Relaxed crystal structures

OsO2 (P21/c), relaxed in r2SCAN:
{"group": "P2_1/c", "cell": {"a": 5.633, "b": 4.829, "c": 5.453, "beta": 121.74}, "sites": [["Os", "4e", 0.2349, 0.9951, 0.0159], ["O", "4e", 0.123, 0.1803, 0.2649], ["O", "4e", 0.3843, 0.6684, 0.2858]]}

OsO2 (P21/c), relaxed in r2SCAN:
{"group": "P2_1/c", "cell": {"a": 7.938, "b": 4.508, "c": 5.574, "beta": 108.33}, "sites": [["Os", "2a", 0, 0, 0], ["Os", "4e", 0.3466, 0.009, 0.8319], ["O", "4e", 0.1093, 0.8044, 0.7579], ["O", "4e", 0.23, 0.2125, 0.0581], ["O", "4e", 0.4403, 0.7231, 0.1053]]}

OsO2 (I4/m), relaxed in r2SCAN:
{"group": "I4/m", "cell": {"a": 9.348, "c": 3.129}, "sites": [["Os", "8h", 0.337, 0.1837, 0], ["O", "8h", 0.1271, 0.1775, 0], ["O", "8h", 0.5503, 0.1607, 0]]}

OsO2 (Pnma), relaxed in r2SCAN:
{"group": "Pbnm", "cell": {"a": 4.531, "b": 8.76, "c": 3.142}, "sites": [["Os", "4c", 0.0351, 0.1153, 0.25], ["O", "4c", 0.7166, 0.9641, 0.25], ["O", "4c", 0.3465, 0.2806, 0.25]]}

OsO2 (C2/m), relaxed in r2SCAN:
{"group": "C2/m", "cell": {"a": 13.265, "b": 3.164, "c": 4.518, "beta": 92.89}, "sites": [["Os", "2a", 0, 0, 0], ["Os", "4i", 0.3266, 0, 0.4735], ["O", "4i", 0.2263, 0, 0.7797], ["O", "4i", 0.4368, 0, 0.1877], ["O", "4i", 0.1038, 0, 0.331]]}

OsO2 (P21), relaxed in PBEsol:
{"group": "P2_1", "cell": {"a": 5.518, "b": 4.758, "c": 7.184, "beta": 100.82}, "sites": [["Os", "2a", 0.421, 0.0034, 0.6731], ["Os", "2a", 0.9133, 0.0051, 0.6676], ["Os", "2a", 0.2468, 0, 0.9895], ["O", "2a", 0.193, 0.2723, 0.7725], ["O", "2a", 0.6984, 0.259, 0.7891], ["O", "2a", 0.0326, 0.2332, 0.1118], ["O", "2a", 0.5213, 0.2323, 0.1089], ["O", "2a", 0.8619, 0.2597, 0.4507], ["O", "2a", 0.3662, 0.2582, 0.4525]]}

OsO2 (C2/m), relaxed in r2SCAN:
{"group": "C2/m", "cell": {"a": 22.11, "b": 3.177, "c": 4.498, "beta": 91.86}, "sites": [["Os", "2a", 0, 0, 0], ["Os", "4i", 0.3997, 0, 0.4862], ["Os", "4i", 0.2039, 0, 0.033], ["O", "4i", 0.2639, 0, 0.7189], ["O", "4i", 0.1387, 0, 0.3274], ["O", "4i", 0.338, 0, 0.1588], ["O", "4i", 0.0621, 0, 0.7008], ["O", "4i", 0.461, 0, 0.8014]]}

OsO2 (Pmn21), relaxed in r2SCAN:
{"group": "Pmn2_1", "cell": {"a": 3.161, "b": 13.188, "c": 4.52}, "sites": [["Os", "2a", 0, 0.2427, 0.0396], ["Os", "2a", 0, 0.911, 0.4626], ["Os", "2a", 0, 0.5832, 0.0365], ["O", "2a", 0, 0.1424, 0.7173], ["O", "2a", 0, 0.8112, 0.7839], ["O", "2a", 0, 0.3521, 0.3437], ["O", "2a", 0, 0.6865, 0.3554], ["O", "2a", 0, 0.02, 0.1495], ["O", "2a", 0, 0.4809, 0.7312]]}

OsO2 (P-31m), relaxed in PBEsol:
{"group": "P-31m", "cell": {"a": 4.719, "c": 4.832}, "sites": [["Os", "1a", 0, 0, 0], ["Os", "2d", "1/3", "2/3", 0.5], ["O", "6k", 0.3256, 0, 0.2507]]}

OsO2 (C2/m), relaxed in PBEsol:
{"group": "C2/m", "cell": {"a": 4.55, "b": 8.745, "c": 4.667, "beta": 91}, "sites": [["Os", "2a", 0, 0, 0], ["Os", "4h", 0, 0.3224, 0.5], ["O", "4i", 0.3313, 0, 0.2844], ["O", "8j", 0.8309, 0.1599, 0.2352]]}

OsO2 (C2/m), relaxed in PBEsol:
{"group": "C2/m", "cell": {"a": 4.86, "b": 8.08, "c": 4.755, "beta": 90.05}, "sites": [["Os", "2a", 0, 0, 0], ["Os", "4h", 0, 0.3398, 0.5], ["O", "4i", 0.3225, 0, 0.7607], ["O", "8j", 0.161, 0.1637, 0.2575]]}

OsO2 (C2/m), relaxed in PBEsol:
{"group": "C2/m", "cell": {"a": 4.563, "b": 15.094, "c": 4.536, "beta": 88.9}, "sites": [["Os", "2a", 0, 0, 0], ["Os", "4h", 0, 0.3964, 0.5], ["Os", "4g", 0, 0.2079, 0], ["O", "4i", 0.3177, 0, 0.2936], ["O", "8j", 0.1769, 0.1032, 0.7919], ["O", "8j", 0.3279, 0.1977, 0.2695]]}
